Relaxed structures from a DFT study of an adlayer of NH3 on Al/Sc-terminated Al3Sc(111)

They can include metastable forms and reference structures, such as a clean host or a free molecule. Learned potentials proposed many of the starting structures, and made any amorphous part.

A slab (Al48H3NSc16), relaxed in rev-vdW-DF2 with the first 32 atoms held:
68
Lattice="11.5808 0 0 -5.7904 10.0292 0 0 0 25" pbc="T T F"
Sc 0 0 6
Al 2.895 0 6
Sc 5.79 0 6
Al 8.686 0 6
Al -1.448 2.507 6
Al 1.448 2.507 6
Al 4.343 2.507 6
Al 7.238 2.507 6
Sc -2.895 5.015 6
Al 0 5.015 6
Sc 2.895 5.015 6
Al 5.79 5.015 6
Al -4.343 7.522 6
Al -1.448 7.522 6
Al 1.448 7.522 6
Al 4.343 7.522 6
Al 1.448 0.836 8.364
Al 4.343 0.836 8.364
Al 7.238 0.836 8.364
Al 10.133 0.836 8.364
Sc 0 3.343 8.364
Al 2.895 3.343 8.364
Sc 5.79 3.343 8.364
Al 8.686 3.343 8.364
Al -1.448 5.85 8.364
Al 1.448 5.85 8.364
Al 4.343 5.85 8.364
Al 7.238 5.85 8.364
Sc -2.895 8.358 8.364
Al 0 8.358 8.364
Sc 2.895 8.358 8.364
Al 5.79 8.358 8.364
Sc 2.889 1.675 10.71
Sc 8.686 1.676 10.71
Sc -0.004 6.684 10.71
Sc 5.786 6.689 10.713
Al -0.003 1.708 10.765
Al 5.788 1.69 10.798
Al -1.426 4.166 10.759
Al 1.415 4.163 10.765
Al 4.367 4.167 10.766
Al 7.202 4.163 10.771
Al -2.899 6.725 10.771
Al 2.892 6.725 10.771
Al -4.321 9.179 10.765
Al -1.465 9.187 10.798
Al 1.453 9.19 10.793
Al 4.307 9.177 10.772
Sc 11.578 0.002 13.054
Sc -2.895 5.015 13.052
Sc 2.892 5.016 13.054
Sc 5.787 0.002 13.24
Al -1.429 2.528 13.239
Al 7.238 2.543 13.211
Al 4.349 2.553 13.198
Al -0.009 4.989 13.239
Al 5.785 4.997 13.244
Al -4.33 7.536 13.244
Al -1.478 7.505 13.213
Al 1.479 7.517 13.197
Al -2.933 10.001 13.195
Al 2.915 10.005 13.199
Al 1.432 2.516 13.256
Al 4.332 7.528 13.26
N 5.787 0.002 15.596
H 5.865 0.955 15.965
H 0.785 9.49 15.963
H -0.865 9.621 15.967

A slab (Al48H12N4Sc16), relaxed in rev-vdW-DF2 with the first 32 atoms held:
80
Lattice="11.5808 0 0 -5.7904 10.0292 0 0 0 25" pbc="T T F"
Sc 0 0 6
Al 2.895 0 6
Sc 5.79 0 6
Al 8.686 0 6
Al -1.448 2.507 6
Al 1.448 2.507 6
Al 4.343 2.507 6
Al 7.238 2.507 6
Sc -2.895 5.015 6
Al 0 5.015 6
Sc 2.895 5.015 6
Al 5.79 5.015 6
Al -4.343 7.522 6
Al -1.448 7.522 6
Al 1.448 7.522 6
Al 4.343 7.522 6
Al 1.448 0.836 8.364
Al 4.343 0.836 8.364
Al 7.238 0.836 8.364
Al 10.133 0.836 8.364
Sc 0 3.343 8.364
Al 2.895 3.343 8.364
Sc 5.79 3.343 8.364
Al 8.686 3.343 8.364
Al -1.448 5.85 8.364
Al 1.448 5.85 8.364
Al 4.343 5.85 8.364
Al 7.238 5.85 8.364
Sc -2.895 8.358 8.364
Al 0 8.358 8.364
Sc 2.895 8.358 8.364
Al 5.79 8.358 8.364
Sc 2.89 1.674 10.685
Sc 8.681 1.674 10.685
Sc -0.005 6.689 10.685
Sc 5.786 6.689 10.685
Al -0.004 1.7 10.789
Al 5.787 1.7 10.789
Al -1.434 4.171 10.783
Al 1.422 4.168 10.789
Al 4.356 4.171 10.783
Al 7.212 4.168 10.789
Al -2.899 6.714 10.789
Al 2.892 6.714 10.789
Al -4.33 9.186 10.783
Al -1.473 9.182 10.789
Al 1.461 9.186 10.783
Al 4.317 9.182 10.789
Sc 5.787 0.002 13.204
Sc 11.577 0.002 13.203
Al -1.438 2.522 13.173
Al 1.441 2.514 13.188
Al 4.352 2.522 13.173
Al 7.231 2.513 13.188
Al -0.012 4.999 13.173
Sc 2.892 5.017 13.203
Al 5.779 4.999 13.174
Sc 8.682 5.016 13.204
Al -4.333 7.537 13.173
Al -1.454 7.528 13.188
Al 1.457 7.537 13.173
Al 4.336 7.528 13.188
Al -2.907 10.014 13.174
Al 2.883 10.014 13.173
N 5.786 0.001 15.573
N 11.577 0.003 15.573
N 2.891 5.018 15.573
N 8.682 5.016 15.573
H 0.199 0.942 15.925
H 5.929 0.951 15.926
H -2.148 4.413 15.922
H 3.632 4.405 15.923
H 1.991 4.683 15.926
H 7.787 4.667 15.926
H -2.751 5.965 15.926
H 3.053 5.965 15.925
H -5.081 9.387 15.923
H 0.747 9.431 15.923
H -0.899 9.678 15.925
H 4.872 9.737 15.925

A slab (Al48H12N4Sc16), relaxed in rev-vdW-DF2 with the first 32 atoms held:
80
Lattice="11.5808 0 0 -5.7904 10.0292 0 0 0 25" pbc="T T F"
Sc 0 0 6
Al 2.895 0 6
Sc 5.79 0 6
Al 8.686 0 6
Al -1.448 2.507 6
Al 1.448 2.507 6
Al 4.343 2.507 6
Al 7.238 2.507 6
Sc -2.895 5.015 6
Al 0 5.015 6
Sc 2.895 5.015 6
Al 5.79 5.015 6
Al -4.343 7.522 6
Al -1.448 7.522 6
Al 1.448 7.522 6
Al 4.343 7.522 6
Al 1.448 0.836 8.364
Al 4.343 0.836 8.364
Al 7.238 0.836 8.364
Al 10.133 0.836 8.364
Sc 0 3.343 8.364
Al 2.895 3.343 8.364
Sc 5.79 3.343 8.364
Al 8.686 3.343 8.364
Al -1.448 5.85 8.364
Al 1.448 5.85 8.364
Al 4.343 5.85 8.364
Al 7.238 5.85 8.364
Sc -2.895 8.358 8.364
Al 0 8.358 8.364
Sc 2.895 8.358 8.364
Al 5.79 8.358 8.364
Sc 2.89 1.674 10.685
Sc 8.681 1.674 10.685
Sc -0.005 6.689 10.685
Sc 5.786 6.689 10.685
Al -0.004 1.7 10.789
Al 5.787 1.699 10.789
Al -1.435 4.171 10.783
Al 1.422 4.168 10.789
Al 4.356 4.171 10.783
Al 7.212 4.168 10.789
Al -2.899 6.714 10.789
Al 2.892 6.714 10.789
Al -4.33 9.186 10.783
Al -1.474 9.183 10.789
Al 1.461 9.186 10.783
Al 4.317 9.183 10.789
Sc 5.787 0.002 13.204
Sc 11.577 0.002 13.203
Al -1.438 2.522 13.173
Al 1.441 2.513 13.188
Al 4.352 2.523 13.173
Al 7.231 2.513 13.188
Al -0.011 4.999 13.174
Sc 2.892 5.016 13.204
Al 5.779 4.999 13.173
Sc 8.682 5.017 13.204
Al -4.333 7.537 13.173
Al -1.455 7.528 13.188
Al 1.457 7.537 13.173
Al 4.336 7.527 13.188
Al -2.907 10.014 13.174
Al 2.884 10.014 13.173
N 5.788 0.002 15.573
N 11.576 0 15.573
N -2.897 5.017 15.573
N 2.891 5.015 15.573
H 0.113 0.954 15.927
H 5.919 0.954 15.926
H -2.142 4.421 15.922
H 3.666 4.446 15.923
H 2.011 4.628 15.925
H 7.792 4.66 15.927
H -2.758 5.967 15.926
H 2.997 5.97 15.927
H 0.758 9.443 15.923
H -5.026 9.451 15.923
H -0.891 9.668 15.927
H 4.902 9.652 15.925

A slab (Al48H15N5Sc16), relaxed in rev-vdW-DF2 with the first 32 atoms held:
84
Lattice="11.5808 0 0 -5.7904 10.0292 0 0 0 25" pbc="T T F"
Sc 0 0 6
Al 2.895 0 6
Sc 5.79 0 6
Al 8.686 0 6
Al -1.448 2.507 6
Al 1.448 2.507 6
Al 4.343 2.507 6
Al 7.238 2.507 6
Sc -2.895 5.015 6
Al 0 5.015 6
Sc 2.895 5.015 6
Al 5.79 5.015 6
Al -4.343 7.522 6
Al -1.448 7.522 6
Al 1.448 7.522 6
Al 4.343 7.522 6
Al 1.448 0.836 8.364
Al 4.343 0.836 8.364
Al 7.238 0.836 8.364
Al 10.133 0.836 8.364
Sc 0 3.343 8.364
Al 2.895 3.343 8.364
Sc 5.79 3.343 8.364
Al 8.686 3.343 8.364
Al -1.448 5.85 8.364
Al 1.448 5.85 8.364
Al 4.343 5.85 8.364
Al 7.238 5.85 8.364
Sc -2.895 8.358 8.364
Al 0 8.358 8.364
Sc 2.895 8.358 8.364
Al 5.79 8.358 8.364
Sc 2.892 1.675 10.678
Sc -0.002 6.688 10.688
Sc 5.786 6.688 10.688
Al -0.001 1.699 10.774
Al 5.783 1.701 10.775
Sc 8.68 1.651 10.755
Al -1.434 4.164 10.789
Al 1.426 4.172 10.787
Al 4.357 4.172 10.784
Al 7.213 4.163 10.792
Al -2.898 6.707 10.784
Al 2.893 6.721 10.795
Al -4.324 9.181 10.758
Al -1.475 9.179 10.764
Al 1.44 9.183 10.759
Al 4.341 9.178 10.762
Al -2.901 10.012 13.098
Sc 0.03 0.01 13.159
Sc 5.758 0.013 13.156
Al -1.382 2.539 13.171
Al 1.458 2.528 13.178
Al 4.331 2.537 13.182
Al 7.168 2.534 13.173
Sc -2.896 5.015 13.212
Al 0 5.015 13.178
Sc 2.893 5.033 13.2
Al 5.778 5.013 13.177
Al -4.323 7.537 13.166
Al -1.458 7.523 13.18
Al 4.357 7.549 13.173
Al 1.434 7.567 13.153
Al 2.894 9.997 13.277
N 8.6 0.173 15.396
H -1.368 9.912 15.383
N 0.272 0.002 15.563
N -2.891 5.05 15.582
N 2.879 5.054 15.571
H -4.491 10.022 15.599
N -0.37 10.02 15.634
H 7.617 0.157 15.689
H 9.021 1.07 15.672
H 3.309 9.421 15.838
H 2.396 4.219 15.913
H 7.883 4.536 15.947
H -2.031 4.625 15.939
H 3.838 5.055 15.928
H 2.392 5.885 15.916
H -2.942 6.02 15.904
H 5.731 9.189 16.043
H -0.044 0.839 16.062
H 5.487 0.851 16.188
H -0.129 9.212 16.218

A slab (Al48H15N5Sc16), relaxed in rev-vdW-DF2 with the first 32 atoms held:
84
Lattice="11.5808 0 0 -5.7904 10.0292 0 0 0 25" pbc="T T F"
Sc 0 0 6
Al 2.895 0 6
Sc 5.79 0 6
Al 8.686 0 6
Al -1.448 2.507 6
Al 1.448 2.507 6
Al 4.343 2.507 6
Al 7.238 2.507 6
Sc -2.895 5.015 6
Al 0 5.015 6
Sc 2.895 5.015 6
Al 5.79 5.015 6
Al -4.343 7.522 6
Al -1.448 7.522 6
Al 1.448 7.522 6
Al 4.343 7.522 6
Al 1.448 0.836 8.364
Al 4.343 0.836 8.364
Al 7.238 0.836 8.364
Al 10.133 0.836 8.364
Sc 0 3.343 8.364
Al 2.895 3.343 8.364
Sc 5.79 3.343 8.364
Al 8.686 3.343 8.364
Al -1.448 5.85 8.364
Al 1.448 5.85 8.364
Al 4.343 5.85 8.364
Al 7.238 5.85 8.364
Sc -2.895 8.358 8.364
Al 0 8.358 8.364
Sc 2.895 8.358 8.364
Al 5.79 8.358 8.364
Sc 2.894 1.674 10.688
Sc 8.681 1.673 10.688
Sc -0.003 6.689 10.678
Al -0.003 1.692 10.784
Al 5.788 1.706 10.795
Al -1.429 4.166 10.758
Al 1.42 4.164 10.764
Al 4.335 4.168 10.759
Al 7.236 4.163 10.762
Al -2.896 6.713 10.774
Al 2.888 6.716 10.775
Sc 5.785 6.665 10.755
Al -4.329 9.179 10.789
Al -1.469 9.187 10.787
Al 1.461 9.187 10.784
Al 4.318 9.177 10.792
Al -0.005 4.998 13.097
Sc 0 0 13.213
Al 2.896 0 13.179
Sc 5.789 0.018 13.2
Al -1.427 2.522 13.165
Al 1.437 2.508 13.18
Al 7.253 2.534 13.174
Al 4.329 2.552 13.154
Sc -2.864 5.025 13.159
Sc 2.863 5.027 13.157
Al -1.436 7.542 13.178
Al 4.274 7.548 13.173
Al -4.277 7.554 13.171
Al 1.436 7.552 13.181
Al 2.883 10.027 13.176
Al 5.788 4.982 13.276
H 1.529 4.888 15.387
N 5.712 5.186 15.396
N 0.003 0.032 15.582
N 5.777 0.037 15.571
N -2.619 5.015 15.563
H -1.592 4.979 15.594
N 2.529 5.003 15.63
H 4.731 5.188 15.694
H 6.152 6.074 15.673
H 6.198 4.394 15.833
H 6.737 0.038 15.927
H 5.291 0.868 15.919
H -0.051 1.002 15.906
H -0.497 9.232 15.915
H 4.99 9.544 15.947
H -4.925 9.641 15.938
H 8.611 4.186 16.052
H -2.91 5.864 16.057
H 2.779 4.197 16.213
H 2.594 5.864 16.183

A slab (Al48H15N5Sc16), relaxed in rev-vdW-DF2 with the first 32 atoms held:
84
Lattice="11.5808 0 0 -5.7904 10.0292 0 0 0 25" pbc="T T F"
Sc 0 0 6
Al 2.895 0 6
Sc 5.79 0 6
Al 8.686 0 6
Al -1.448 2.507 6
Al 1.448 2.507 6
Al 4.343 2.507 6
Al 7.238 2.507 6
Sc -2.895 5.015 6
Al 0 5.015 6
Sc 2.895 5.015 6
Al 5.79 5.015 6
Al -4.343 7.522 6
Al -1.448 7.522 6
Al 1.448 7.522 6
Al 4.343 7.522 6
Al 1.448 0.836 8.364
Al 4.343 0.836 8.364
Al 7.238 0.836 8.364
Al 10.133 0.836 8.364
Sc 0 3.343 8.364
Al 2.895 3.343 8.364
Sc 5.79 3.343 8.364
Al 8.686 3.343 8.364
Al -1.448 5.85 8.364
Al 1.448 5.85 8.364
Al 4.343 5.85 8.364
Al 7.238 5.85 8.364
Sc -2.895 8.358 8.364
Al 0 8.358 8.364
Sc 2.895 8.358 8.364
Al 5.79 8.358 8.364
Sc 2.891 1.674 10.677
Sc -0.001 6.69 10.691
Sc 5.786 6.686 10.683
Al 0 1.698 10.774
Al 5.784 1.701 10.774
Sc 8.681 1.651 10.756
Al -1.435 4.165 10.788
Al 1.424 4.171 10.79
Al 4.355 4.173 10.783
Al 7.212 4.162 10.794
Al -2.898 6.706 10.783
Al 2.894 6.721 10.796
Al -4.327 9.181 10.76
Al -1.477 9.178 10.762
Al 1.439 9.183 10.755
Al 4.34 9.178 10.768
Al -2.906 10.012 13.098
Sc 0.027 0.011 13.158
Sc 5.754 0.012 13.155
Al -1.378 2.541 13.164
Al 1.458 2.522 13.191
Al 4.328 2.54 13.168
Al 7.169 2.534 13.181
Sc -2.896 5.016 13.212
Al -0.002 5.016 13.18
Sc 2.892 5.032 13.201
Al 5.775 5.017 13.176
Al -4.328 7.535 13.166
Al -1.465 7.525 13.176
Al 4.362 7.548 13.171
Al 1.436 7.566 13.159
Al 2.877 9.998 13.276
N 8.785 0.185 15.392
H -4.433 9.867 15.374
H 4.489 0.043 15.606
N 5.515 0.022 15.559
N 2.893 5.042 15.569
N -2.887 5.054 15.582
N -5.427 9.99 15.64
H 9.769 0.147 15.677
H 8.39 1.097 15.662
H 2.48 9.451 15.848
H -2.077 4.542 15.941
H 2.118 4.472 15.918
H 7.837 4.629 15.947
H 3.775 4.651 15.913
H -2.835 6.025 15.902
H 2.791 5.996 15.925
H 0.038 9.201 16.037
H 5.861 0.851 16.051
H 0.322 0.815 16.205
H 5.908 9.179 16.217

A slab (Al48H15N5Sc16), relaxed in rev-vdW-DF2 with the first 32 atoms held:
84
Lattice="11.5808 0 0 -5.7904 10.0292 0 0 0 25" pbc="T T F"
Sc 0 0 6
Al 2.895 0 6
Sc 5.79 0 6
Al 8.686 0 6
Al -1.448 2.507 6
Al 1.448 2.507 6
Al 4.343 2.507 6
Al 7.238 2.507 6
Sc -2.895 5.015 6
Al 0 5.015 6
Sc 2.895 5.015 6
Al 5.79 5.015 6
Al -4.343 7.522 6
Al -1.448 7.522 6
Al 1.448 7.522 6
Al 4.343 7.522 6
Al 1.448 0.836 8.364
Al 4.343 0.836 8.364
Al 7.238 0.836 8.364
Al 10.133 0.836 8.364
Sc 0 3.343 8.364
Al 2.895 3.343 8.364
Sc 5.79 3.343 8.364
Al 8.686 3.343 8.364
Al -1.448 5.85 8.364
Al 1.448 5.85 8.364
Al 4.343 5.85 8.364
Al 7.238 5.85 8.364
Sc -2.895 8.358 8.364
Al 0 8.358 8.364
Sc 2.895 8.358 8.364
Al 5.79 8.358 8.364
Sc 2.893 1.672 10.678
Sc 8.679 1.673 10.685
Sc -0.003 6.691 10.688
Al -0.005 1.702 10.764
Al 5.79 1.694 10.787
Al -1.439 4.173 10.778
Al 1.417 4.165 10.762
Al 4.356 4.167 10.771
Al 7.209 4.17 10.792
Al -2.903 6.715 10.791
Al 2.876 6.698 10.763
Sc 5.768 6.699 10.757
Al -4.327 9.189 10.772
Al -1.47 9.182 10.789
Al 1.471 9.181 10.793
Al 4.323 9.204 10.768
Al 1.433 2.514 13.106
Sc 0.021 0.022 13.161
Al -1.44 2.527 13.161
Al 4.357 2.493 13.168
Al 7.242 2.495 13.189
Al 5.769 4.938 13.168
Al -0.014 4.992 13.159
Sc 2.884 4.982 13.159
Sc 8.682 5.016 13.214
Al -1.437 7.522 13.191
Al 1.468 7.503 13.167
Al -4.286 7.58 13.161
Al -2.88 10.024 13.181
Sc 0.013 10.021 13.198
Al 2.924 10.024 13.164
Al 4.315 7.53 13.297
H 0.554 1.26 15.392
N 4.546 7.497 15.416
N 0.157 0.335 15.633
H 2.254 3.878 15.604
N 2.762 4.77 15.562
N -2.859 4.998 15.582
N 0.032 10.018 15.568
H 5.135 6.695 15.681
H 5.005 8.364 15.714
H 5.742 0.949 15.912
H 7.929 4.464 15.948
H -1.99 4.558 15.896
H -2.897 5.953 15.948
H 3.626 7.429 15.866
H -0.756 9.47 15.922
H 0.904 9.612 15.916
H 2.19 5.473 16.04
H 3.649 4.642 16.058
H 10.908 0.516 16.208
H -4.922 9.882 16.191

A slab (Al48H18N6Sc16), relaxed in rev-vdW-DF2 with the first 32 atoms held:
88
Lattice="11.5808 0 0 -5.7904 10.0292 0 0 0 25" pbc="T T F"
Sc 0 0 6
Al 2.895 0 6
Sc 5.79 0 6
Al 8.686 0 6
Al -1.448 2.507 6
Al 1.448 2.507 6
Al 4.343 2.507 6
Al 7.238 2.507 6
Sc -2.895 5.015 6
Al 0 5.015 6
Sc 2.895 5.015 6
Al 5.79 5.015 6
Al -4.343 7.522 6
Al -1.448 7.522 6
Al 1.448 7.522 6
Al 4.343 7.522 6
Al 1.448 0.836 8.364
Al 4.343 0.836 8.364
Al 7.238 0.836 8.364
Al 10.133 0.836 8.364
Sc 0 3.343 8.364
Al 2.895 3.343 8.364
Sc 5.79 3.343 8.364
Al 8.686 3.343 8.364
Al -1.448 5.85 8.364
Al 1.448 5.85 8.364
Al 4.343 5.85 8.364
Al 7.238 5.85 8.364
Sc -2.895 8.358 8.364
Al 0 8.358 8.364
Sc 2.895 8.358 8.364
Al 5.79 8.358 8.364
Sc 8.681 1.65 10.75
Sc 2.896 1.677 10.685
Sc 0.002 6.691 10.685
Al 0 1.692 10.771
Al 5.787 1.708 10.782
Al -1.43 4.161 10.763
Al 1.421 4.168 10.763
Al 4.337 4.172 10.757
Al 7.236 4.159 10.769
Al -2.895 6.706 10.769
Al 2.892 6.723 10.782
Sc 5.784 6.665 10.755
Al -4.326 9.176 10.763
Al -1.475 9.183 10.763
Al 1.442 9.187 10.759
Al 4.339 9.174 10.772
Al -0.002 5.01 13.102
Al -4.269 7.548 13.148
Al -2.897 10.026 13.101
Sc 0.031 0.009 13.172
Sc 5.756 0.025 13.156
Al -1.379 2.535 13.154
Al 1.449 2.524 13.18
Al 4.319 2.566 13.161
Al 7.199 2.555 13.16
Sc -2.866 5.022 13.168
Sc 2.861 5.042 13.154
Al -1.447 7.532 13.174
Al 1.425 7.585 13.158
Al 4.299 7.574 13.174
Al 5.769 5 13.285
Al 2.879 10.022 13.301
N 8.699 0.245 15.443
H -1.527 4.822 15.403
N 5.873 5.212 15.408
H -4.48 9.624 15.525
H -1.302 9.714 15.549
N -2.518 5.005 15.638
H 1.596 5.057 15.613
N 2.622 5.055 15.558
N -5.441 9.988 15.592
N -0.315 10.001 15.567
H 9.568 0.714 15.722
H 7.912 0.839 15.73
H 6.856 5.236 15.698
H 5.419 6.093 15.688
H 5.409 4.412 15.855
H 2.845 9.354 15.898
H 0.405 0.874 16.049
H 2.953 4.204 16.023
H 5.522 0.869 16.062
H 2.96 5.882 16.059
H 0.201 9.286 16.09
H -2.535 5.893 16.15
H 5.609 9.337 16.179
H 8.763 4.244 16.258

A slab (Al48H18N6Sc16), relaxed in rev-vdW-DF2 with the first 32 atoms held:
88
Lattice="11.5808 0 0 -5.7904 10.0292 0 0 0 25" pbc="T T F"
Sc 0 0 6
Al 2.895 0 6
Sc 5.79 0 6
Al 8.686 0 6
Al -1.448 2.507 6
Al 1.448 2.507 6
Al 4.343 2.507 6
Al 7.238 2.507 6
Sc -2.895 5.015 6
Al 0 5.015 6
Sc 2.895 5.015 6
Al 5.79 5.015 6
Al -4.343 7.522 6
Al -1.448 7.522 6
Al 1.448 7.522 6
Al 4.343 7.522 6
Al 1.448 0.836 8.364
Al 4.343 0.836 8.364
Al 7.238 0.836 8.364
Al 10.133 0.836 8.364
Sc 0 3.343 8.364
Al 2.895 3.343 8.364
Sc 5.79 3.343 8.364
Al 8.686 3.343 8.364
Al -1.448 5.85 8.364
Al 1.448 5.85 8.364
Al 4.343 5.85 8.364
Al 7.238 5.85 8.364
Sc -2.895 8.358 8.364
Al 0 8.358 8.364
Sc 2.895 8.358 8.364
Al 5.79 8.358 8.364
Sc 8.688 1.675 10.683
Sc 5.792 6.69 10.682
Al -0.013 1.683 10.769
Sc 2.871 1.68 10.757
Al 5.783 1.706 10.764
Al -1.426 4.162 10.781
Al 1.424 4.189 10.769
Al 4.354 4.176 10.766
Al 7.214 4.165 10.763
Al -2.908 6.696 10.769
Sc -0.024 6.695 10.757
Al 2.888 6.72 10.765
Al -4.321 9.177 10.781
Al -1.471 9.204 10.768
Al 1.459 9.191 10.766
Al 4.319 9.18 10.763
Al 7.242 2.513 13.109
Al 4.391 2.574 13.144
Al 4.349 7.528 13.109
Al 1.497 7.589 13.143
Sc 5.807 0.027 13.17
Al -1.416 2.47 13.178
Al 0.014 4.941 13.163
Sc 2.912 5.042 13.17
Al 5.795 5.006 13.159
Sc 8.689 4.977 13.16
Al -4.311 7.483 13.175
Al -2.881 9.955 13.162
Al 2.902 10.02 13.158
Sc 5.794 9.992 13.158
Al 1.445 2.503 13.325
Al -1.451 7.516 13.323
N 1.673 2.373 15.469
H 7.71 4.058 15.505
H 3.184 6.35 15.547
N -1.232 7.386 15.466
H 4.842 9.074 15.541
N 5.917 0.302 15.575
H 6.1 1.313 15.577
N 8.469 4.751 15.581
N 3.011 5.337 15.582
N 5.599 9.77 15.572
H 1.768 1.388 15.744
H -0.299 7.726 15.728
H 2.526 2.864 15.757
H -1.312 6.411 15.773
H 0.854 2.791 15.932
H -1.958 7.956 15.921
H 3.82 4.907 16.042
H 0.933 9.874 16.012
H 5.077 0.141 16.14
H 11.041 0.545 16.103
H -2.348 4.303 16.099
H 2.17 5.19 16.149
H 8.1 5.543 16.118
H -5.193 9.339 16.066

A slab (Al48H18N6Sc16), relaxed in rev-vdW-DF2 with the first 32 atoms held:
88
Lattice="11.5808 0 0 -5.7904 10.0292 0 0 0 25" pbc="T T F"
Sc 0 0 6
Al 2.895 0 6
Sc 5.79 0 6
Al 8.686 0 6
Al -1.448 2.507 6
Al 1.448 2.507 6
Al 4.343 2.507 6
Al 7.238 2.507 6
Sc -2.895 5.015 6
Al 0 5.015 6
Sc 2.895 5.015 6
Al 5.79 5.015 6
Al -4.343 7.522 6
Al -1.448 7.522 6
Al 1.448 7.522 6
Al 4.343 7.522 6
Al 1.448 0.836 8.364
Al 4.343 0.836 8.364
Al 7.238 0.836 8.364
Al 10.133 0.836 8.364
Sc 0 3.343 8.364
Al 2.895 3.343 8.364
Sc 5.79 3.343 8.364
Al 8.686 3.343 8.364
Al -1.448 5.85 8.364
Al 1.448 5.85 8.364
Al 4.343 5.85 8.364
Al 7.238 5.85 8.364
Sc -2.895 8.358 8.364
Al 0 8.358 8.364
Sc 2.895 8.358 8.364
Al 5.79 8.358 8.364
Sc 2.897 1.677 10.685
Sc 0.002 6.692 10.684
Al 0 1.692 10.769
Al 5.787 1.708 10.783
Sc 8.679 1.651 10.753
Al -1.429 4.161 10.762
Al 1.422 4.169 10.763
Al 4.338 4.173 10.761
Al 7.235 4.16 10.769
Al -2.895 6.707 10.77
Al 2.891 6.723 10.783
Sc 5.784 6.666 10.754
Al -4.325 9.176 10.761
Al -1.474 9.184 10.764
Al 1.442 9.187 10.761
Al 4.339 9.175 10.769
Al -1.372 2.53 13.146
Al 0 5.011 13.1
Al -4.267 7.545 13.146
Al -2.896 10.025 13.1
Sc 0.032 0.005 13.169
Sc 5.756 0.025 13.159
Al 1.45 2.519 13.173
Al 4.321 2.566 13.168
Al 7.193 2.557 13.166
Sc -2.863 5.019 13.17
Sc 2.862 5.04 13.158
Al -1.446 7.532 13.173
Al 1.425 7.582 13.166
Al 4.296 7.573 13.167
Al 5.776 5.005 13.301
Al 2.879 10.02 13.302
N 8.691 0.246 15.443
N 5.808 5.258 15.441
H -1.581 4.593 15.512
H -4.492 9.612 15.545
H -1.312 9.69 15.526
H 1.593 4.716 15.557
N -2.546 4.945 15.589
N 2.584 4.988 15.568
N -5.455 9.972 15.581
N -0.327 9.986 15.575
H 7.846 0.744 15.745
H 9.504 0.814 15.708
H 6.69 5.698 15.726
H 5.039 5.878 15.723
H 5.712 4.341 15.898
H 2.95 9.354 15.899
H 0.371 0.86 16.037
H 5.486 0.847 16.085
H 3.093 4.265 16.086
H -2.498 5.851 16.067
H 2.648 5.883 16.064
H 0.179 9.268 16.103
H 8.514 4.275 16.164
H 5.577 9.321 16.151

A slab (Al48H18N6Sc16), relaxed in rev-vdW-DF2 with the first 32 atoms held:
88
Lattice="11.5808 0 0 -5.7904 10.0292 0 0 0 25" pbc="T T F"
Sc 0 0 6
Al 2.895 0 6
Sc 5.79 0 6
Al 8.686 0 6
Al -1.448 2.507 6
Al 1.448 2.507 6
Al 4.343 2.507 6
Al 7.238 2.507 6
Sc -2.895 5.015 6
Al 0 5.015 6
Sc 2.895 5.015 6
Al 5.79 5.015 6
Al -4.343 7.522 6
Al -1.448 7.522 6
Al 1.448 7.522 6
Al 4.343 7.522 6
Al 1.448 0.836 8.364
Al 4.343 0.836 8.364
Al 7.238 0.836 8.364
Al 10.133 0.836 8.364
Sc 0 3.343 8.364
Al 2.895 3.343 8.364
Sc 5.79 3.343 8.364
Al 8.686 3.343 8.364
Al -1.448 5.85 8.364
Al 1.448 5.85 8.364
Al 4.343 5.85 8.364
Al 7.238 5.85 8.364
Sc -2.895 8.358 8.364
Al 0 8.358 8.364
Sc 2.895 8.358 8.364
Al 5.79 8.358 8.364
Sc 2.892 1.67 10.691
Al 5.789 1.726 10.724
Sc 5.789 6.692 10.707
Al -1.491 9.189 10.718
Al 1.457 9.177 10.709
Sc 8.679 1.647 10.758
Al -0.002 1.691 10.787
Al -1.436 4.161 10.789
Al 1.421 4.173 10.796
Al 4.349 4.179 10.778
Al 7.212 4.161 10.776
Al -2.911 6.692 10.764
Sc -0.024 6.702 10.761
Al 2.89 6.715 10.791
Al -4.319 9.18 10.772
Al 4.339 9.179 10.771
Sc 5.79 0.025 12.948
Al 1.481 7.615 13.128
Al -2.832 10.016 13.143
Sc 0.04 0.001 13.166
Al -1.387 2.511 13.19
Al 1.466 2.512 13.188
Al 4.348 2.52 13.17
Al 7.162 2.509 13.162
Al -0.009 4.965 13.179
Sc 2.897 5.031 13.211
Al 5.778 5.001 13.174
Sc 8.681 4.995 13.181
Al -4.292 7.519 13.171
Al 4.361 7.557 13.183
Al -1.439 7.561 13.389
Al 2.878 10.022 13.385
N 8.507 0.1 15.515
N -1.124 7.572 15.522
H 4.615 0.63 15.636
N 8.552 4.849 15.576
N 2.924 5.018 15.579
N -5.511 10.022 15.561
H 7.945 4.027 15.674
H -4.488 10.007 15.656
H 7.519 0.079 15.821
H -0.573 6.739 15.774
H -0.599 8.41 15.812
H 8.942 0.963 15.869
H 2.139 4.466 15.934
H 3.8 4.59 15.893
H 3.201 9.315 15.914
H -0.061 0.842 16.022
H 8.078 5.639 16.024
H 2.867 5.968 15.957
H -2.019 7.556 16.027
H 5.697 9.192 16.031
H -2.144 4.65 16.053
H 5.835 1.559 16.15
N 5.44 0.616 16.264
H 5.088 0.551 17.227
